Relaxed surfaces of GeSiS3 (P21/c)

Miller indices refer to the conventional cell with roughly a = 7.7 Å, b = 10.5 Å, c = 6.6 Å, beta = 105.0°. A slab's termination, or an adsorbate's site, needn't be the most stable one. Unless it was free, the lattice is the bulk crystal's, which may come from another functional.

A (100) slab (8 Ge, 24 S and 8 Si atoms), relaxed in r2SCAN+rVV10:
40
Lattice="6.5621 0 0 0 10.4902 0 0 0 27.4857" pbc="T T F"
S 0.286 7.76 6.929
S 3.567 7.976 6.929
Si 1.946 7.611 8.276
Si 5.227 8.125 8.276
S 2.037 5.564 8.905
S 5.319 10.172 8.905
Ge 2.928 0.443 9.526
Ge 6.209 4.802 9.526
S 5.258 6.962 10.029
S 1.977 8.773 10.029
S 0.448 1.712 10.701
S 3.729 3.533 10.701
Ge 2.762 5.698 11.202
Ge 6.043 10.037 11.202
S 3.637 0.316 11.822
S 0.356 4.929 11.822
Si 3.752 2.36 12.443
Si 0.471 2.885 12.443
S 4.748 7.712 13.694
S 1.467 8.024 13.694
S 5.422 2.467 13.792
S 2.141 2.779 13.792
Si 6.418 7.606 15.042
Si 3.137 8.13 15.042
S 6.533 5.561 15.663
S 3.252 10.174 15.663
Ge 0.846 0.453 16.284
Ge 4.127 4.792 16.284
S 3.16 6.957 16.785
S 6.442 8.778 16.785
S 4.913 1.717 17.456
S 1.631 3.528 17.456
Ge 0.68 5.688 17.96
Ge 3.961 10.047 17.96
S 1.571 0.318 18.581
S 4.852 4.927 18.581
Si 1.663 2.366 19.21
Si 4.944 2.879 19.21
S 3.322 2.514 20.556
S 0.041 2.731 20.556
